Relaxed structures: Fd-3m Si(110) on Pmc21 AlInN2(100) [wurtzite (11-20)]

3 cells of Si(110) on 2 of AlInN2(100), with [001] along [001]; the film is strained by +0.0% and −1.2% in the plane and +0.5% along its normal. The learned potential PET-MAD placed the film on the substrate, for up to three pairs of terminations. DFT then relaxed up to 6 Å on each side of the interface, with the rest of the substrate held and the rest of the film rigid, and the same atoms of each slab alone.

The interface (Al24H6In24N48Si72), relaxed in r2SCAN+rVV10:
174
Lattice="5.3682 0 0 0 11.5243 0 0 0 56" pbc="T T F"
N 1.823 2.096 6.78
N 4.508 3.668 6.778
N 1.823 7.858 6.78
N 4.508 9.431 6.778
Al 0.074 2.176 7.093
Al 2.759 3.588 7.094
Al 0.074 7.938 7.093
Al 2.759 9.351 7.094
In 2.658 0.975 8.364
In 5.342 4.79 8.365
In 2.658 6.738 8.364
In 5.342 10.552 8.365
N 4.833 1.093 8.486
N 2.15 4.671 8.487
N 4.833 6.856 8.486
N 2.15 10.434 8.487
Al 0.015 1.969 10.122
N 1.902 2.084 10.075
N 4.587 3.679 10.074
Al 2.7 3.794 10.122
Al 0.015 7.731 10.122
N 1.902 7.846 10.075
N 4.587 9.441 10.074
Al 2.7 9.556 10.122
In 2.688 1.014 11.735
N 4.87 1.093 11.735
In 0.004 4.748 11.735
N 2.185 4.669 11.735
In 2.688 6.776 11.735
N 4.87 6.855 11.735
N 2.185 10.431 11.735
In 0.004 10.511 11.735
Al 0.011 1.957 13.379
N 1.888 2.109 13.379
N 4.572 3.653 13.379
Al 2.695 3.805 13.379
Al 0.011 7.719 13.379
N 1.888 7.871 13.379
N 4.572 9.415 13.379
Al 2.695 9.568 13.379
In 2.688 1.014 15.023
N 4.87 1.093 15.023
In 0.004 4.748 15.023
N 2.185 4.669 15.023
In 2.688 6.776 15.023
N 4.87 6.855 15.023
N 2.185 10.431 15.023
In 0.004 10.511 15.023
Al 0.011 1.957 16.667
N 1.888 2.109 16.667
N 4.572 3.653 16.667
Al 2.695 3.805 16.667
Al 0.011 7.719 16.667
N 1.888 7.871 16.667
N 4.572 9.415 16.667
Al 2.695 9.568 16.667
In 2.688 1.014 18.311
N 4.87 1.093 18.311
In 0.004 4.748 18.311
N 2.185 4.669 18.311
In 2.688 6.776 18.311
N 4.87 6.855 18.311
N 2.185 10.431 18.311
In 0.004 10.511 18.311
Al 0.011 1.957 19.955
N 1.888 2.109 19.955
N 4.572 3.653 19.955
Al 2.695 3.805 19.955
Al 0.011 7.719 19.955
N 1.888 7.871 19.955
N 4.572 9.415 19.955
Al 2.695 9.568 19.955
N 2.145 4.71 21.46
In 0.022 10.55 21.545
In 2.659 1.025 21.608
N 4.818 1.08 21.575
N 2.183 10.457 21.603
In 5.349 4.748 21.661
In 2.651 6.786 21.666
N 4.852 6.881 21.672
Al 2.562 3.841 23.097
Al 5.259 1.907 23.205
N 1.757 2.125 23.179
N 4.412 3.561 23.234
Al 0.011 7.857 23.234
N 4.584 9.547 23.208
Al 2.739 9.645 23.244
N 1.902 7.997 23.259
N 1.771 4.942 24.276
N 5.16 0.938 25.012
In 5.304 4.443 24.954
In 0.154 10.194 24.958
N 2.278 10.522 24.992
In 1.997 1.32 25.1
In 2.002 6.845 25.072
N 5.271 7.663 25.179
Si 3.18 10.213 26.524
Si 4.529 0.732 26.671
Si 4.527 8.086 26.672
Si 3.039 2.465 27.089
Si 4.243 4.428 27.145
Si 3.085 6.407 27.255
Si 1.911 10.173 28.639
Si 0.455 0.501 28.668
Si 0.423 8.356 28.676
Si 1.696 2.443 28.938
Si 0.383 4.386 28.902
Si 1.623 6.376 28.981
Si 4.49 0.528 30.666
Si 4.477 8.3 30.672
Si 3.102 10.18 30.688
Si 3.128 2.451 30.766
Si 4.402 4.412 30.782
Si 3.11 6.373 30.767
Si 0.421 0.572 32.657
Si 1.766 2.494 32.657
Si 0.421 4.414 32.657
Si 1.766 6.335 32.657
Si 0.421 8.255 32.657
Si 1.766 10.176 32.657
Si 4.45 0.573 34.587
Si 3.105 2.493 34.587
Si 4.45 4.414 34.587
Si 3.105 6.334 34.587
Si 4.45 8.256 34.587
Si 3.105 10.176 34.587
Si 0.421 0.572 36.518
Si 1.766 2.494 36.518
Si 0.421 4.414 36.518
Si 1.766 6.335 36.518
Si 0.421 8.255 36.518
Si 1.766 10.176 36.518
Si 4.45 0.573 38.448
Si 3.105 2.493 38.449
Si 4.45 4.414 38.448
Si 3.105 6.334 38.449
Si 4.45 8.256 38.448
Si 3.105 10.176 38.449
Si 0.421 0.572 40.379
Si 1.766 2.494 40.379
Si 0.421 4.414 40.379
Si 1.766 6.335 40.379
Si 0.421 8.255 40.379
Si 1.766 10.176 40.379
Si 4.45 0.573 42.31
Si 3.105 2.493 42.31
Si 4.45 4.414 42.31
Si 3.105 6.334 42.31
Si 4.45 8.256 42.31
Si 3.105 10.176 42.31
Si 0.422 0.578 44.232
Si 1.763 2.498 44.232
Si 0.422 4.419 44.232
Si 1.763 6.34 44.232
Si 0.422 8.26 44.232
Si 1.763 10.181 44.232
Si 4.449 0.58 46.155
Si 3.104 2.5 46.155
Si 4.449 4.421 46.155
Si 3.104 6.341 46.155
Si 4.449 8.263 46.155
Si 3.104 10.183 46.155
Si 0.428 0.584 48.07
Si 1.756 2.506 48.07
Si 0.428 4.426 48.07
Si 1.756 6.347 48.07
Si 0.428 8.267 48.07
Si 1.756 10.188 48.07
H 4.911 0.585 49.274
H 2.641 2.507 49.274
H 4.911 4.426 49.274
H 2.641 6.349 49.274
H 4.911 8.267 49.274
H 2.641 10.19 49.274

The strained slab of Fd-3m Si(110) alone (H6Si72), relaxed in r2SCAN+rVV10:
78
Lattice="5.3682 0 0 0 11.5243 0 0 0 35.84" pbc="T T F"
Si 2.882 2.453 6.602
Si 2.882 6.294 6.602
Si 2.882 10.136 6.601
Si 4.009 0.532 7.308
Si 4.008 4.374 7.309
Si 4.008 8.216 7.309
Si 1.757 2.451 8.704
Si 1.758 6.293 8.704
Si 1.757 10.134 8.704
Si 0.419 0.531 8.774
Si 0.419 4.372 8.774
Si 0.419 8.213 8.774
Si 4.408 0.531 10.701
Si 3.057 2.452 10.674
Si 4.408 4.372 10.701
Si 3.057 6.294 10.674
Si 4.408 8.214 10.701
Si 3.056 10.135 10.674
Si 0.39 0.531 12.623
Si 1.735 2.453 12.623
Si 0.39 4.373 12.623
Si 1.735 6.294 12.623
Si 0.39 8.214 12.623
Si 1.735 10.136 12.623
Si 4.419 0.532 14.554
Si 3.074 2.452 14.554
Si 4.419 4.373 14.554
Si 3.074 6.294 14.554
Si 4.419 8.215 14.554
Si 3.074 10.135 14.554
Si 0.39 0.531 16.485
Si 1.735 2.453 16.484
Si 0.39 4.373 16.485
Si 1.735 6.294 16.484
Si 0.39 8.214 16.485
Si 1.735 10.136 16.484
Si 4.419 0.532 18.415
Si 3.074 2.452 18.415
Si 4.419 4.373 18.415
Si 3.074 6.294 18.415
Si 4.419 8.215 18.415
Si 3.074 10.135 18.415
Si 0.39 0.531 20.346
Si 1.735 2.453 20.346
Si 0.39 4.373 20.346
Si 1.735 6.294 20.346
Si 0.39 8.214 20.346
Si 1.735 10.136 20.346
Si 4.419 0.532 22.276
Si 3.074 2.452 22.277
Si 4.419 4.373 22.276
Si 3.074 6.294 22.277
Si 4.419 8.215 22.276
Si 3.074 10.135 22.277
Si 0.392 0.537 24.199
Si 1.732 2.457 24.198
Si 0.392 4.378 24.199
Si 1.732 6.299 24.198
Si 0.392 8.22 24.199
Si 1.732 10.14 24.198
Si 4.418 0.539 26.122
Si 3.074 2.459 26.122
Si 4.418 4.381 26.122
Si 3.074 6.301 26.122
Si 4.418 8.222 26.122
Si 3.074 10.142 26.122
Si 0.397 0.543 28.037
Si 1.725 2.465 28.037
Si 0.397 4.385 28.037
Si 1.725 6.306 28.037
Si 0.397 8.226 28.037
Si 1.725 10.148 28.037
H 4.88 0.544 29.241
H 2.61 2.467 29.241
H 4.88 4.385 29.241
H 2.61 6.308 29.241
H 4.88 8.227 29.241
H 2.61 10.149 29.241

The interface (Al24H6In24N48Si72), relaxed in r2SCAN+rVV10:
174
Lattice="5.3682 0 0 0 11.5243 0 0 0 56" pbc="T T F"
N 4.811 1.071 6.922
N 2.125 4.695 6.925
N 4.811 6.833 6.922
N 2.125 10.457 6.925
In 2.756 0.914 6.964
In 0.07 4.851 6.962
In 2.756 6.677 6.964
In 0.07 10.613 6.962
Al 5.357 1.952 8.484
N 1.869 2.113 8.468
N 4.555 3.653 8.467
Al 2.674 3.813 8.484
Al 5.357 7.714 8.484
N 1.869 7.875 8.468
N 4.555 9.415 8.467
Al 2.674 9.576 8.484
In 2.675 1.01 10.147
In 5.359 4.753 10.148
In 2.675 6.772 10.147
In 5.359 10.515 10.148
N 4.859 1.095 10.15
N 2.175 4.669 10.152
N 4.859 6.857 10.15
N 2.175 10.431 10.152
Al 0.011 1.957 11.783
N 1.888 2.109 11.783
N 4.572 3.653 11.783
Al 2.695 3.805 11.783
Al 0.011 7.719 11.783
N 1.888 7.871 11.783
N 4.572 9.415 11.783
Al 2.695 9.568 11.783
In 2.688 1.014 13.427
N 4.87 1.093 13.427
In 0.004 4.748 13.427
N 2.185 4.669 13.427
In 2.688 6.776 13.427
N 4.87 6.855 13.427
N 2.185 10.431 13.427
In 0.004 10.511 13.427
Al 0.011 1.957 15.071
N 1.888 2.109 15.071
N 4.572 3.653 15.071
Al 2.695 3.805 15.071
Al 0.011 7.719 15.071
N 1.888 7.871 15.071
N 4.572 9.415 15.071
Al 2.695 9.568 15.071
In 2.688 1.014 16.715
N 4.87 1.093 16.715
In 0.004 4.748 16.715
N 2.185 4.669 16.715
In 2.688 6.776 16.715
N 4.87 6.855 16.715
N 2.185 10.431 16.715
In 0.004 10.511 16.715
Al 0.011 1.957 18.359
N 1.888 2.109 18.359
N 4.572 3.653 18.359
Al 2.695 3.805 18.359
Al 0.011 7.719 18.359
N 1.888 7.871 18.359
N 4.572 9.415 18.359
Al 2.695 9.568 18.359
In 2.688 1.014 20.003
N 4.87 1.093 20.003
In 0.004 4.748 20.003
N 2.185 4.669 20.003
In 2.688 6.776 20.003
N 4.87 6.855 20.003
N 2.185 10.431 20.003
In 0.004 10.511 20.003
Al 0.016 1.939 21.621
N 4.585 3.636 21.648
Al 2.706 3.762 21.609
Al 0.02 7.772 21.568
N 1.903 2.054 21.724
N 1.895 7.893 21.656
N 4.591 9.477 21.742
Al 2.696 9.594 21.659
N 4.828 6.8 23.091
In 0.041 4.747 23.249
N 2.196 4.688 23.181
N 4.81 1.135 23.259
In 2.682 6.748 23.268
N 2.158 10.392 23.341
In 2.625 1.012 23.493
In 5.32 10.553 23.496
Al 5.322 7.667 24.587
Al 5.286 2.085 24.8
Al 2.696 4.038 24.876
N 1.838 2.37 25.039
N 1.797 7.691 24.977
Al 2.59 9.466 24.964
N 4.584 3.889 25.057
N 4.462 9.195 25.143
Si 0.137 4.579 26.487
Si 1.206 6.848 26.527
Si 5.268 0.81 26.837
Si 1.429 2.604 26.823
Si 5.218 8.925 26.82
Si 1.448 10.604 26.827
Si 4.068 4.811 28.424
Si 2.593 6.675 28.481
Si 2.794 2.857 28.655
Si 3.878 8.633 28.672
Si 4.024 0.893 28.766
Si 2.618 10.568 28.8
Si 1.336 2.902 30.525
Si 5.301 4.801 30.482
Si 1.329 6.68 30.504
Si 5.315 8.576 30.543
Si 0.017 0.966 30.62
Si 1.245 10.524 30.637
Si 3.993 0.94 32.481
Si 2.648 2.86 32.481
Si 3.993 4.781 32.481
Si 2.648 6.702 32.481
Si 3.993 8.623 32.481
Si 2.648 10.543 32.481
Si 5.332 0.939 34.412
Si 1.309 2.861 34.411
Si 5.332 4.781 34.412
Si 1.309 6.702 34.411
Si 5.332 8.622 34.412
Si 1.309 10.543 34.411
Si 3.993 0.94 36.342
Si 2.648 2.86 36.342
Si 3.993 4.781 36.342
Si 2.648 6.702 36.342
Si 3.993 8.623 36.342
Si 2.648 10.543 36.342
Si 5.332 0.939 38.273
Si 1.309 2.861 38.273
Si 5.332 4.781 38.273
Si 1.309 6.702 38.273
Si 5.332 8.622 38.273
Si 1.309 10.543 38.273
Si 3.993 0.94 40.203
Si 2.648 2.86 40.204
Si 3.993 4.781 40.203
Si 2.648 6.702 40.204
Si 3.993 8.623 40.203
Si 2.648 10.543 40.204
Si 5.332 0.939 42.134
Si 1.309 2.861 42.134
Si 5.332 4.781 42.134
Si 1.309 6.702 42.134
Si 5.332 8.622 42.134
Si 1.309 10.543 42.134
Si 3.99 0.945 44.056
Si 2.65 2.865 44.056
Si 3.99 4.786 44.056
Si 2.65 6.707 44.056
Si 3.99 8.627 44.056
Si 2.65 10.548 44.056
Si 5.332 0.946 45.98
Si 1.308 2.868 45.979
Si 5.332 4.788 45.98
Si 1.308 6.709 45.979
Si 5.332 8.629 45.98
Si 1.308 10.551 45.979
Si 3.983 0.952 47.894
Si 2.655 2.872 47.894
Si 3.983 4.793 47.894
Si 2.655 6.713 47.894
Si 3.983 8.635 47.894
Si 2.655 10.555 47.894
H 4.868 0.954 49.098
H 1.77 2.872 49.099
H 4.868 4.795 49.098
H 1.77 6.714 49.099
H 4.868 8.637 49.098
H 1.77 10.555 49.099
